Relaxed structures from a DFT study of interstitial C near the interface of SiO2 on the polar faces of 4H-SiC

They can include metastable forms and reference structures, such as a clean host or a free molecule. Learned potentials proposed many of the starting structures, and made any amorphous part.

A periodic cell (C92H8O63Si120, charge +2), relaxed in r2SCAN:
283
Lattice="11.0972 0 0 -0.4268 11.089 0 -0.8096 0.6209 25.9901" pbc="T T T"
C 4.864 1.689 0.527
C 4.007 4.643 0.481
C 3.117 7.619 0.615
C 10.795 0.109 0.736
C 7.91 1.046 0.704
C 1.83 2.382 0.728
C 6.992 3.901 0.745
C 0.927 5.303 0.716
C 6.114 6.856 0.666
C 8.215 9.037 0.67
C 5.253 9.822 0.749
C 2.265 10.559 0.721
C 9.969 3.056 0.752
C 9.139 6.073 0.775
C 0.133 8.292 0.78
Si 3.557 2.903 1.218
Si 2.694 5.861 1.187
Si 6.551 2.187 1.301
Si 5.706 5.133 1.291
Si 7.814 7.328 1.329
Si 4.837 8.091 1.321
Si 1.842 8.822 1.338
Si 6.983 10.329 1.266
Si 3.983 11.054 1.308
Si 1.403 0.66 1.361
Si 0.555 3.578 1.374
Si 8.697 4.324 1.373
Si -0.273 6.589 1.421
Si 9.928 9.502 1.365
Si 9.581 1.368 1.478
C 3.581 2.903 3.129
C 2.715 5.845 3.113
C 1.428 0.669 3.233
C 6.548 2.153 3.188
C 0.581 3.611 3.241
C 8.7 4.36 3.237
C 5.689 5.114 3.173
C 7.839 7.321 3.206
C 4.843 8.074 3.192
C 1.867 8.809 3.211
C 9.959 9.523 3.238
C 6.995 10.316 3.171
C 3.997 11.053 3.189
C 9.563 1.391 3.306
C -0.261 6.574 3.266
Si 6.133 0.435 3.841
Si 3.146 1.181 3.838
Si 5.273 3.388 3.826
Si 2.302 4.126 3.814
Si 7.406 5.598 3.843
Si 4.415 6.346 3.819
Si 1.458 7.076 3.845
Si 6.559 8.574 3.826
Si 3.573 9.316 3.843
Si 0.172 1.897 3.91
Si 8.259 2.635 3.87
Si 10.409 4.846 3.884
Si 9.545 7.807 3.88
Si 0.58 10.029 3.871
Si 8.689 10.754 3.889
C 6.141 0.42 5.73
C 3.157 1.175 5.737
C 8.267 2.633 5.748
C 5.285 3.382 5.722
C 2.317 4.126 5.718
C 7.416 5.597 5.729
C 4.428 6.346 5.714
C 1.467 7.075 5.733
C 6.564 8.566 5.719
C 3.583 9.31 5.736
C 0.174 1.899 5.779
C 10.417 4.85 5.756
C 9.559 7.808 5.756
C 0.595 10.031 5.759
C 8.698 10.757 5.764
Si 1.457 0.671 6.399
Si 9.553 1.398 6.381
Si 6.559 2.139 6.371
Si 3.588 2.893 6.381
Si 0.615 3.629 6.379
Si 8.702 4.361 6.368
Si 5.705 5.112 6.356
Si 2.738 5.845 6.379
Si -0.241 6.579 6.37
Si 7.84 7.328 6.359
Si 4.86 8.071 6.365
Si 1.884 8.802 6.384
Si 9.986 9.534 6.395
Si 6.989 10.28 6.388
Si 4.012 11.03 6.383
C 8.716 4.358 8.242
C 5.711 5.112 8.237
C -0.226 6.583 8.243
C 7.847 7.333 8.231
C 1.465 0.673 8.287
C 9.562 1.395 8.251
C 6.565 2.129 8.252
C 3.598 2.887 8.279
C 0.63 3.63 8.255
C 2.744 5.843 8.275
C 4.87 8.066 8.258
C 1.894 8.799 8.273
C 9.997 9.537 8.276
C 6.998 10.282 8.277
C 4.019 11.023 8.278
Si 6.98 3.86 8.839
Si 9.149 6.115 8.829
Si 7.861 0.92 8.914
Si 4.869 1.654 8.94
Si 1.896 2.403 8.93
Si 10.027 3.108 8.855
Si 4.02 4.61 8.921
Si 1.041 5.347 8.917
Si 6.15 6.833 8.889
Si 3.175 7.566 8.921
Si 0.186 8.303 8.904
Si 8.284 9.048 8.902
Si 5.295 9.786 8.921
Si 2.319 10.525 8.919
Si -0.677 11.268 8.91
C 10.051 3.097 10.719
C 6.982 3.85 10.691
C 9.159 6.12 10.678
C 7.874 0.923 10.825
C 1.904 2.41 10.84
C 4.033 4.61 10.832
C 1.05 5.342 10.831
C 6.161 6.83 10.787
C 3.188 7.565 10.832
C 0.191 8.296 10.795
C 8.293 9.045 10.795
C 5.305 9.784 10.828
C 2.323 10.524 10.811
C -0.671 11.275 10.803
C 4.875 1.651 10.872
Si 8.73 4.355 11.113
Si 1.469 0.675 11.424
Si 5.768 5.093 11.399
Si -0.259 6.561 11.408
Si 7.879 7.3 11.394
Si 1.895 8.797 11.433
Si 10.012 9.543 11.403
Si 7.021 10.277 11.442
Si 9.585 1.426 11.459
Si 6.603 2.164 11.455
Si 3.598 2.903 11.514
Si 0.605 3.623 11.478
Si 2.763 5.841 11.479
Si 4.899 8.059 11.473
Si 4.021 10.998 11.489
C 8.746 4.338 12.838
C 1.482 0.676 13.287
C 5.82 5.079 13.282
C -0.277 6.532 13.313
C 7.905 7.271 13.294
C 1.886 8.792 13.314
C 10.023 9.557 13.276
C 7.033 10.274 13.33
C 9.589 1.452 13.444
C 6.626 2.173 13.39
C 2.791 5.854 13.402
C 4.926 8.053 13.424
C 4.031 10.979 13.421
C 3.59 2.921 13.489
C 0.576 3.629 13.454
Si 7.641 5.439 13.809
Si 8.361 2.879 13.894
Si 10.198 4.795 13.873
Si 1.425 7.07 13.925
Si 9.603 7.812 13.854
Si 0.624 10.04 13.902
Si 8.738 10.777 13.939
Si 6.191 0.421 13.965
Si 3.174 1.146 13.979
Si 0.228 1.871 14.019
Si 5.36 3.409 13.976
Si 4.57 6.297 13.951
Si 6.672 8.526 13.977
Si 3.566 9.214 14.049
Si 2.261 4.192 14.101
C 8.719 4.41 15.163
H 1.267 7.137 15.377
O 9.554 7.939 15.489
O 6.153 0.398 15.59
O 2.976 1.026 15.617
O 5.553 3.62 15.612
O 4.847 6.167 15.588
O 7.005 8.566 15.618
O 0.688 10.199 15.555
O 8.75 10.521 15.58
O 0.429 1.643 15.69
O 3.349 8.94 15.68
O 2.053 4.459 15.754
Si 8.509 9.005 16.133
Si 1.549 0.536 16.226
H 8.698 4.452 16.249
Si 5.276 4.915 16.539
Si 6.348 0.738 17.133
Si 3.117 8.252 17.137
H 10.459 1.593 17.19
Si 2.502 5.128 17.171
O 2.503 6.744 17.162
O 7.563 1.801 17.302
O 3.992 4.583 17.472
O 5.013 1.463 17.714
O 6.399 5.257 17.665
O 8.81 8.943 17.706
O 4.572 8.229 17.84
O 1.242 11.501 17.84
O 6.181 10.417 17.919
O 10.079 1.438 18.069
O 2.1 9.084 18.107
Si 8.69 2.16 18.402
O 1.701 4.626 18.525
O 8.947 3.772 18.564
Si 5.655 9.073 18.67
O 9.105 6.489 18.789
Si 8.455 7.976 18.936
Si 1.533 10.344 18.946
Si 4.704 2.195 19.113
O 6.843 8.031 19.052
O 3.117 2.499 19.239
Si 6.046 5.02 19.265
O 5.586 3.483 19.444
Si 8.894 5.061 19.541
Si 2.06 3.585 19.718
O 0.146 10.044 19.748
O 8.118 1.557 19.799
H 5.032 5.938 19.78
O 4.97 9.546 20.059
O 7.403 5.16 20.164
O 2.592 10.675 20.157
O 5.108 1.144 20.263
O 0.681 2.925 20.258
O 1.574 6.986 20.342
O 9.102 8.61 20.277
O 10.049 4.883 20.712
Si 4.141 10.778 20.669
Si 10.05 9.795 20.793
O 2.707 4.282 21.127
Si 8.631 1.258 21.285
Si -0.363 3.536 21.339
C 0.989 7.111 21.285
O 9.185 11.052 21.279
O 9.577 2.509 21.726
O -0.359 9.154 22.161
O 7.338 1.071 22.257
O 4.496 10.78 22.258
O 0.628 3.935 22.643
Si 2.196 4.346 22.648
Si 0 7.799 22.878
Si 6.011 0.588 23.076
O 9.954 6.724 23.137
O 2.459 5.748 23.433
O 5.153 1.825 23.729
O 3.389 3.724 23.905
O 8.83 4.434 24.049
O 1.117 7.892 23.983
O 2.531 1.48 24.248
O 3.854 8.055 24.243
O 6.564 8.309 24.23
O 9.75 2.023 24.294
O 5.033 5.899 24.298
O 2.335 10.064 24.305
O 8.609 10.394 24.286
O 6.068 10.777 24.322
O -0.081 11.152 24.311
Si 9.546 5.842 24.472
Si 3.902 2.225 24.645
Si 3.544 5.308 24.626
Si 5.286 7.474 24.804
Si 2.409 8.534 24.783
Si 7.205 9.733 24.817
Si 1.415 11.247 24.882
Si 9.565 11.609 24.871
Si 8.772 3.105 25.025
O 7.413 2.134 25.288
O -0.121 5.704 25.258
O 8.487 6.752 25.296
H 0.92 3.006 25.625
H 6.232 4.52 25.642
H 4.43 10.442 25.647
H -0.708 8.878 25.675

A periodic cell (C92H8O63Si120), relaxed in r2SCAN:
283
Lattice="11.0972 0 0 -0.4268 11.089 0 -0.8096 0.6209 25.9901" pbc="T T T"
C 4.065 4.64 0.506
C 3.16 7.63 0.594
C 7.96 1.055 0.723
C 4.926 1.641 0.66
C 0.981 5.309 0.72
C 6.154 6.873 0.69
C 8.274 9.04 0.691
C 10.848 0.124 0.757
C 1.886 2.39 0.758
C 10.017 3.062 0.772
C 7.033 3.899 0.769
C 9.195 6.08 0.775
C 0.182 8.3 0.793
C 5.3 9.826 0.774
C 2.317 10.57 0.758
Si 3.624 2.905 1.24
Si 2.757 5.859 1.166
Si 6.595 2.185 1.344
Si 5.74 5.138 1.291
Si 7.856 7.329 1.329
Si 4.872 8.093 1.317
Si 1.894 8.826 1.331
Si 7.031 10.332 1.261
Si 1.457 0.67 1.378
Si 0.606 3.587 1.377
Si 8.741 4.33 1.366
Si -0.222 6.593 1.422
Si 9.98 9.511 1.369
Si 4.031 11.049 1.365
Si 9.631 1.376 1.485
C 2.752 5.849 3.12
C 6.594 2.156 3.231
C 3.617 2.903 3.165
C 8.736 4.365 3.245
C 5.728 5.116 3.19
C 7.877 7.321 3.216
C 4.873 8.076 3.204
C 1.904 8.808 3.222
C 7.032 10.318 3.182
C 4.032 11.039 3.241
C 1.466 0.673 3.257
C 9.6 1.395 3.321
C 0.617 3.615 3.256
C -0.222 6.577 3.277
C 9.998 9.526 3.251
Si 5.308 3.391 3.841
Si 2.339 4.131 3.82
Si 7.438 5.599 3.846
Si 4.448 6.345 3.819
Si 1.496 7.076 3.846
Si 6.59 8.574 3.824
Si 6.17 0.433 3.858
Si 3.182 1.182 3.857
Si 0.208 1.9 3.916
Si 8.297 2.64 3.882
Si 10.443 4.849 3.884
Si 9.58 7.808 3.879
Si 3.604 9.309 3.861
Si 0.617 10.03 3.875
Si 8.724 10.756 3.891
C 5.309 3.381 5.742
C 2.339 4.127 5.733
C 7.439 5.596 5.739
C 4.45 6.344 5.725
C 1.49 7.074 5.743
C 6.587 8.565 5.727
C 6.167 0.418 5.751
C 3.18 1.173 5.76
C 0.197 1.898 5.791
C 8.294 2.634 5.764
C 10.439 4.85 5.765
C 9.581 7.808 5.764
C 3.604 9.303 5.757
C 0.619 10.03 5.771
C 8.721 10.756 5.773
Si 1.478 0.669 6.404
Si 9.575 1.397 6.385
Si 6.582 2.138 6.377
Si 3.609 2.893 6.388
Si 0.636 3.63 6.382
Si 8.724 4.362 6.372
Si 5.726 5.112 6.361
Si 2.759 5.845 6.383
Si -0.22 6.578 6.371
Si 7.861 7.327 6.36
Si 4.881 8.066 6.37
Si 1.904 8.798 6.39
Si 10.007 9.532 6.397
Si 7.012 10.277 6.393
Si 4.033 11.026 6.391
C 8.726 4.356 8.25
C 5.721 5.11 8.246
C -0.218 6.58 8.249
C 7.857 7.33 8.237
C 1.474 0.669 8.294
C 9.572 1.39 8.259
C 6.576 2.125 8.261
C 3.608 2.884 8.289
C 0.639 3.627 8.262
C 2.754 5.84 8.283
C 4.881 8.062 8.267
C 1.902 8.795 8.282
C 10.006 9.533 8.282
C 7.009 10.277 8.286
C 4.029 11.019 8.289
Si 6.987 3.856 8.843
Si 9.157 6.112 8.832
Si 7.869 0.915 8.919
Si 4.876 1.649 8.946
Si 1.904 2.399 8.933
Si 10.034 3.105 8.857
Si 4.027 4.606 8.926
Si 1.047 5.344 8.919
Si 6.158 6.829 8.895
Si 3.183 7.563 8.924
Si 0.192 8.298 8.907
Si 8.291 9.043 8.905
Si 5.302 9.781 8.927
Si 2.325 10.52 8.922
Si -0.67 11.264 8.913
C 10.045 3.09 10.72
C 6.977 3.843 10.695
C 9.154 6.114 10.682
C 7.871 0.917 10.83
C 1.899 2.404 10.841
C 4.029 4.603 10.836
C 1.044 5.337 10.832
C 6.158 6.825 10.793
C 3.185 7.56 10.833
C 0.186 8.289 10.798
C 8.289 9.038 10.799
C 5.301 9.778 10.832
C 2.318 10.518 10.812
C -0.676 11.269 10.806
C 4.871 1.644 10.877
Si 8.724 4.349 11.114
Si 1.463 0.669 11.425
Si 5.762 5.086 11.403
Si -0.266 6.556 11.411
Si 7.874 7.293 11.4
Si 1.889 8.791 11.433
Si 10.005 9.536 11.405
Si 7.014 10.271 11.445
Si 9.579 1.42 11.463
Si 6.598 2.157 11.46
Si 3.591 2.894 11.518
Si 0.596 3.615 11.476
Si 2.756 5.835 11.476
Si 4.893 8.054 11.479
Si 4.011 10.99 11.492
C 8.729 4.33 12.837
C 1.465 0.667 13.284
C 5.804 5.07 13.283
C -0.296 6.526 13.314
C 7.89 7.262 13.297
C 1.867 8.784 13.307
C 10.004 9.549 13.274
C 7.014 10.267 13.33
C 9.574 1.444 13.441
C 6.61 2.164 13.394
C 0.555 3.616 13.437
C 2.772 5.846 13.388
C 4.908 8.045 13.426
C 4.006 10.967 13.416
C 3.57 2.909 13.487
Si 7.625 5.429 13.812
Si 8.344 2.871 13.897
Si 10.183 4.785 13.87
Si 4.546 6.288 13.946
Si 1.409 7.063 13.92
Si 9.585 7.807 13.865
Si 0.605 10.031 13.897
Si 8.719 10.77 13.939
Si 6.161 0.409 13.963
Si 3.151 1.132 13.989
Si 0.212 1.86 14.019
Si 5.338 3.4 13.977
Si 6.653 8.518 13.98
Si 2.234 4.184 14.087
Si 3.54 9.2 14.062
C 8.704 4.403 15.161
H 1.244 7.135 15.367
O 9.529 7.944 15.497
O 0.651 10.184 15.543
O 2.936 0.999 15.622
O 5.511 3.609 15.607
O 4.795 6.152 15.575
O 6.983 8.561 15.613
O 8.725 10.519 15.573
O 5.64 11.459 15.577
O 0.406 1.629 15.682
O 1.979 4.455 15.711
O 3.293 8.912 15.677
Si 8.481 9.01 16.148
Si 1.508 0.511 16.246
H 8.683 4.445 16.246
Si 5.186 4.897 16.537
Si 6.265 0.708 17.126
O 2.429 6.712 17.126
Si 3.043 8.218 17.148
H 10.399 1.648 17.185
O 7.481 1.769 17.237
Si 2.397 5.096 17.162
O 3.888 4.543 17.428
O 4.936 1.41 17.724
O 6.28 5.253 17.666
O 8.759 8.977 17.717
O 4.516 8.189 17.804
O 1.16 11.444 17.846
O 6.125 10.38 17.873
O 9.98 1.47 18.039
O 2.029 9.063 18.091
Si 8.58 2.183 18.349
O 8.765 3.802 18.41
O 1.552 4.526 18.425
Si 5.582 9.051 18.641
O 8.954 6.498 18.68
Si 8.391 7.995 18.943
O 6.779 8.04 19.038
Si 1.438 10.285 18.979
Si 4.561 2.155 19.111
O 2.969 2.42 19.13
Si 5.887 5.001 19.262
O 5.433 3.46 19.41
Si 8.729 5.071 19.423
Si 1.919 3.511 19.663
O 8.002 1.623 19.756
H 4.869 5.92 19.761
O 0.048 10.038 19.765
O 4.882 9.543 19.997
O 7.265 5.152 20.111
O 0.501 2.896 20.175
O 2.504 10.627 20.173
O 4.966 1.131 20.285
O 9.038 8.587 20.292
O 9.866 4.871 20.552
Si 4.052 10.737 20.671
Si 9.972 9.785 20.846
O 2.599 4.153 21.013
C 1.723 6.633 21.028
Si 8.542 1.28 21.233
Si -0.515 3.59 21.248
O 9.079 11.079 21.163
O 0.873 7.572 21.312
O 9.452 2.54 21.71
Si 1.8 5.064 22.117
O 7.266 1.015 22.205
O 4.489 10.655 22.231
O -0.583 9.287 22.308
O 0.413 4.213 22.446
Si 0.062 7.891 22.75
O 10.06 6.763 23.132
Si 5.582 11.525 23.066
O 2.546 5.464 23.511
O 5.179 1.533 23.872
O 1.183 7.952 23.911
O 8.867 4.484 24.09
O 3.944 8.205 24.248
O 9.772 2.051 24.305
O 4.172 3.707 24.252
O 5.084 6.008 24.306
O 6.691 8.248 24.282
O 2.383 10.147 24.329
O 8.701 10.404 24.331
O 6.16 10.648 24.28
O -0.002 11.256 24.341
O 2.595 1.627 24.385
Si 9.65 5.889 24.443
Si 3.7 5.175 24.619
Si 2.447 8.585 24.731
Si 4.062 2.215 24.775
Si 5.324 7.529 24.812
Si 7.317 9.684 24.828
Si 1.494 11.347 24.91
Si 9.629 11.647 24.884
Si 8.806 3.141 25.033
O 7.449 2.16 25.313
O -0.044 5.693 25.27
O 8.619 6.803 25.315
H 0.998 3.023 25.653
H 6.247 4.502 25.664
H -0.654 8.88 25.688
H 4.457 10.466 25.671

A periodic cell (C92H8O63Si120, charge -1, net moment 1 μB), relaxed in r2SCAN:
283
Lattice="11.0972 0 0 -0.4268 11.089 0 -0.8096 0.6209 25.9901" pbc="T T T"
C 4.061 4.639 0.504
C 3.17 7.634 0.622
C 7.96 1.052 0.729
C 4.929 1.639 0.653
C 0.974 5.308 0.726
C 6.157 6.87 0.694
C 8.275 9.034 0.693
C 10.849 0.119 0.758
C 1.885 2.389 0.756
C 10.013 3.059 0.78
C 7.03 3.898 0.775
C 9.186 6.075 0.803
C 0.182 8.297 0.799
C 5.302 9.822 0.78
C 2.316 10.569 0.757
Si 3.624 2.905 1.232
Si 2.758 5.861 1.166
Si 6.593 2.183 1.345
Si 5.733 5.138 1.29
Si 7.853 7.327 1.341
Si 4.875 8.088 1.328
Si 1.895 8.824 1.335
Si 7.033 10.328 1.263
Si 1.456 0.669 1.376
Si 0.605 3.585 1.379
Si 8.738 4.325 1.379
Si -0.225 6.592 1.429
Si 9.981 9.506 1.369
Si 4.032 11.048 1.361
Si 9.634 1.372 1.487
C 2.751 5.847 3.124
C 6.593 2.155 3.232
C 3.618 2.902 3.163
C 5.729 5.115 3.193
C 7.875 7.322 3.228
C 4.877 8.076 3.214
C 1.905 8.808 3.228
C 7.034 10.314 3.187
C 4.034 11.039 3.24
C 1.468 0.671 3.258
C 9.6 1.392 3.325
C 0.618 3.612 3.26
C 8.736 4.36 3.256
C -0.222 6.576 3.284
C 9.999 9.525 3.254
Si 5.31 3.39 3.838
Si 2.339 4.13 3.818
Si 7.438 5.596 3.849
Si 4.448 6.344 3.817
Si 1.497 7.073 3.847
Si 6.59 8.574 3.829
Si 6.172 0.43 3.856
Si 3.184 1.181 3.853
Si 0.209 1.898 3.913
Si 8.297 2.636 3.884
Si 10.446 4.847 3.886
Si 9.582 7.807 3.881
Si 3.606 9.309 3.862
Si 0.62 10.028 3.875
Si 8.725 10.755 3.891
C 5.313 3.38 5.743
C 2.343 4.124 5.733
C 7.443 5.596 5.744
C 4.454 6.342 5.727
C 1.494 7.073 5.746
C 6.591 8.564 5.733
C 6.17 0.417 5.752
C 3.184 1.172 5.759
C 0.201 1.896 5.792
C 8.297 2.632 5.768
C 10.443 4.849 5.768
C 9.585 7.807 5.767
C 3.607 9.303 5.758
C 0.622 10.029 5.773
C 8.725 10.755 5.776
Si 1.482 0.668 6.402
Si 9.579 1.395 6.384
Si 6.586 2.138 6.376
Si 3.613 2.892 6.385
Si 0.64 3.629 6.38
Si 8.728 4.361 6.371
Si 5.73 5.11 6.359
Si 2.762 5.843 6.38
Si -0.216 6.578 6.37
Si 7.865 7.327 6.361
Si 4.885 8.066 6.369
Si 1.908 8.797 6.388
Si 10.011 9.531 6.396
Si 7.015 10.277 6.393
Si 4.037 11.025 6.389
C 5.727 5.112 8.246
C -0.212 6.582 8.249
C 7.862 7.332 8.24
C 1.479 0.67 8.294
C 9.577 1.392 8.259
C 6.581 2.127 8.262
C 3.613 2.886 8.288
C 0.645 3.628 8.261
C 8.732 4.357 8.252
C 2.76 5.841 8.282
C 4.887 8.064 8.267
C 1.908 8.797 8.282
C 10.012 9.536 8.283
C 7.015 10.279 8.287
C 4.035 11.021 8.289
Si 6.993 3.858 8.841
Si 9.163 6.114 8.831
Si 7.874 0.917 8.917
Si 4.883 1.652 8.943
Si 1.91 2.401 8.928
Si 10.04 3.107 8.855
Si 4.034 4.609 8.922
Si 1.053 5.346 8.914
Si 6.164 6.831 8.892
Si 3.189 7.565 8.919
Si 0.198 8.301 8.904
Si 8.297 9.046 8.905
Si 5.309 9.784 8.923
Si 2.332 10.523 8.918
Si -0.664 11.267 8.911
C 10.051 3.094 10.718
C 6.985 3.848 10.694
C 9.162 6.118 10.682
C 7.878 0.921 10.83
C 1.907 2.409 10.837
C 4.037 4.608 10.831
C 1.052 5.342 10.827
C 6.166 6.829 10.79
C 3.193 7.566 10.828
C 0.193 8.294 10.796
C 8.296 9.044 10.801
C 5.309 9.783 10.829
C 2.326 10.523 10.809
C -0.668 11.273 10.805
C 4.88 1.649 10.873
Si 8.732 4.353 11.112
Si 1.472 0.674 11.419
Si 5.771 5.091 11.398
Si -0.258 6.56 11.407
Si 7.882 7.298 11.397
Si 1.896 8.798 11.427
Si 10.013 9.541 11.405
Si 7.021 10.277 11.445
Si 9.588 1.424 11.461
Si 6.605 2.162 11.458
Si 3.6 2.899 11.51
Si 0.603 3.62 11.468
Si 2.764 5.842 11.466
Si 4.902 8.058 11.471
Si 4.021 10.996 11.486
C 8.738 4.335 12.837
C 1.476 0.673 13.276
C 5.814 5.075 13.279
C -0.287 6.531 13.309
C 7.9 7.267 13.295
C 1.877 8.792 13.302
C 10.015 9.555 13.275
C 7.022 10.274 13.333
C 9.584 1.449 13.442
C 6.619 2.171 13.393
C 0.564 3.622 13.424
C 2.782 5.855 13.375
C 4.92 8.05 13.413
C 4.018 10.975 13.408
C 3.58 2.915 13.476
Si 7.635 5.434 13.812
Si 8.354 2.875 13.897
Si 10.194 4.79 13.866
Si 4.555 6.295 13.936
Si 1.419 7.07 13.912
Si 9.595 7.812 13.861
Si 0.617 10.04 13.897
Si 8.728 10.774 13.941
Si 6.169 0.419 13.967
Si 3.161 1.14 13.978
Si 0.225 1.868 14.011
Si 5.346 3.407 13.973
Si 6.662 8.523 13.975
Si 3.556 9.208 14.047
Si 2.245 4.192 14.065
C 8.716 4.406 15.162
H 1.252 7.147 15.357
O 9.537 7.945 15.492
O 0.667 10.203 15.541
O 6.065 0.401 15.582
O 2.954 1.014 15.609
O 5.51 3.617 15.605
O 4.803 6.16 15.563
O 6.989 8.561 15.608
O 8.732 10.517 15.574
O 0.427 1.647 15.671
O 1.99 4.471 15.68
O 3.33 8.923 15.658
Si 8.487 9.007 16.148
Si 1.529 0.53 16.245
H 8.696 4.448 16.247
Si 5.186 4.907 16.533
Si 6.245 0.721 17.141
H 10.407 1.712 17.147
Si 2.395 5.122 17.127
O 2.443 6.735 17.09
Si 3.071 8.233 17.129
O 7.461 1.775 17.278
O 3.882 4.562 17.417
O 4.908 1.417 17.737
O 6.279 5.266 17.661
O 8.759 8.961 17.714
O 4.541 8.175 17.791
O 1.201 11.482 17.841
O 6.112 10.384 17.866
O 9.993 1.494 17.994
O 2.076 9.117 18.035
O 1.511 4.546 18.348
Si 8.59 2.168 18.371
O 8.739 3.789 18.456
Si 5.586 9.052 18.64
O 8.946 6.479 18.688
Si 8.402 7.984 18.951
O 6.786 8.051 19.049
Si 1.455 10.292 18.96
Si 4.55 2.177 19.127
O 2.975 2.51 19.186
Si 5.882 5.013 19.257
O 5.462 3.462 19.399
Si 8.715 5.067 19.46
Si 1.902 3.621 19.643
H 4.845 5.919 19.739
O 0.03 10.063 19.67
O 8.076 1.541 19.771
O 4.868 9.55 19.982
O 7.24 5.183 20.124
O 0.52 2.954 20.174
O 2.499 10.64 20.172
O 4.955 1.143 20.293
O 1.475 7.303 20.323
O 9.056 8.575 20.287
O 9.816 4.852 20.61
Si 4.047 10.742 20.673
Si 10.051 9.733 20.827
O 2.552 4.434 20.905
O 9.152 11.015 21.233
Si 8.612 1.216 21.258
Si -0.5 3.594 21.278
C 1.176 6.844 21.474
O 9.507 2.491 21.72
Si 1.728 5.198 22.105
O 7.307 0.978 22.208
O -0.354 9.186 22.18
O 4.512 10.651 22.224
O 0.438 4.199 22.466
Si 0.179 7.75 22.715
Si 5.603 11.521 23.065
O 9.995 6.819 23.194
O 2.51 5.455 23.526
O 5.19 1.543 23.847
O 8.845 4.484 24.098
O 1.116 7.959 24.058
O 4.174 3.709 24.248
O 9.761 2.046 24.315
O 5.069 6.008 24.303
O 3.929 8.204 24.268
O 6.675 8.251 24.276
O 2.398 10.146 24.336
O 8.707 10.391 24.329
O 6.165 10.655 24.296
O 0 11.26 24.336
O 2.605 1.619 24.379
Si 9.616 5.903 24.457
Si 3.677 5.174 24.607
Si 4.07 2.214 24.763
Si 5.311 7.527 24.815
Si 2.429 8.582 24.758
Si 7.319 9.676 24.829
Si 1.498 11.34 24.905
Si 9.63 11.64 24.883
Si 8.799 3.143 25.039
O 7.44 2.163 25.319
O -0.082 5.665 25.289
O 8.572 6.789 25.347
H 0.995 3.025 25.651
H 6.248 4.505 25.67
H -0.644 8.867 25.694
H 4.456 10.455 25.677
